Relaxed structures from a DFT study of gaseous AsCl2(OEt); name: dichloro(ethoxy)arsine

They can include metastable forms and fragments. An ion may have rearranged or come apart. Learned potentials proposed many of the starting structures.

The neutral form of AsCl2(OEt) (1 As, 2 C, 2 Cl, 5 H and 1 O atoms, singlet), relaxed in ωB97X-D3(BJ):
11
pbc="F F F"
As 1.682 1.045 1.485
Cl 3.063 -0.444 0.687
Cl 1.93 2.515 -0.107
C -1.548 -0.677 -0.3
C -0.137 -0.131 -0.301
O 0.162 0.338 1.024
H -1.641 -1.504 0.407
H -1.803 -1.042 -1.298
H -2.262 0.102 -0.021
H -0.034 0.702 -1.002
H 0.587 -0.904 -0.574

The cation of AsCl2(OEt) (1 As, 2 C, 2 Cl, 5 H and 1 O atoms, charge +1, doublet), relaxed in ωB97X-D3(BJ):
11
pbc="F F F"
As 1.588 1.085 -0.183
Cl 1.41 1.643 1.825
Cl 2.345 2.674 -1.28
C -0.44 -1.41 0.114
C -0.958 -0.013 -0.141
O 0.045 0.81 -0.843
H 0.402 -1.401 0.816
H -1.232 -2.008 0.568
H -0.135 -1.891 -0.816
H -1.23 0.515 0.774
H -1.797 -0.003 -0.836

The anion of AsCl2(OEt) (1 As, 2 C, 2 Cl, 5 H and 1 O atoms, charge -1, doublet), relaxed in ωB97X-D3(BJ):
11
pbc="F F F"
As 1.386 2.032 0.135
Cl -0.338 3.127 -1.261
Cl 2.468 0.994 2.104
C -0.621 -1.457 -0.416
C -0.326 -0.107 0.212
O 0.828 0.434 -0.409
H 0.226 -2.133 -0.275
H -1.508 -1.905 0.043
H -0.8 -1.344 -1.488
H -0.143 -0.216 1.288
H -1.172 0.576 0.067

The neutral form of AsCl(OEt) (1 As, 2 C, 1 Cl, 5 H and 1 O atoms, doublet), relaxed in ωB97X-D3(BJ):
10
pbc="F F F"
As -0.683 -0.266 2.291
Cl -2.171 -1.438 1.212
C 0.907 -0.301 -0.643
C -0.186 0.697 -0.312
O -0.276 0.953 1.093
H 0.994 -0.414 -1.727
H 0.68 -1.283 -0.218
H 1.868 0.037 -0.25
H -1.155 0.348 -0.678
H 0.022 1.668 -0.767

The cation of AsCl(OEt) (1 As, 2 C, 1 Cl, 5 H and 1 O atoms, charge +1, singlet), relaxed in ωB97X-D3(BJ):
10
pbc="F F F"
As -0.974 -0.054 2.351
Cl -2.1 -1.473 1.319
C 0.936 -0.302 -0.711
C -0.164 0.655 -0.322
O -0.187 0.797 1.154
H 0.984 -0.344 -1.802
H 0.737 -1.312 -0.345
H 1.903 0.039 -0.339
H -1.152 0.322 -0.638
H 0.017 1.671 -0.667

The anion of AsCl(OEt) (1 As, 2 C, 1 Cl, 5 H and 1 O atoms, charge -1, singlet), relaxed in ωB97X-D3(BJ):
10
pbc="F F F"
As 1.156 2.466 -0.002
Cl 2.956 1.471 1.056
C -0.853 -1.092 -0.478
C -0.207 0.07 0.264
O 0.421 0.919 -0.664
H -0.097 -1.654 -1.033
H -1.595 -0.722 -1.193
H -1.351 -1.772 0.223
H 0.531 -0.312 0.985
H -0.961 0.625 0.843
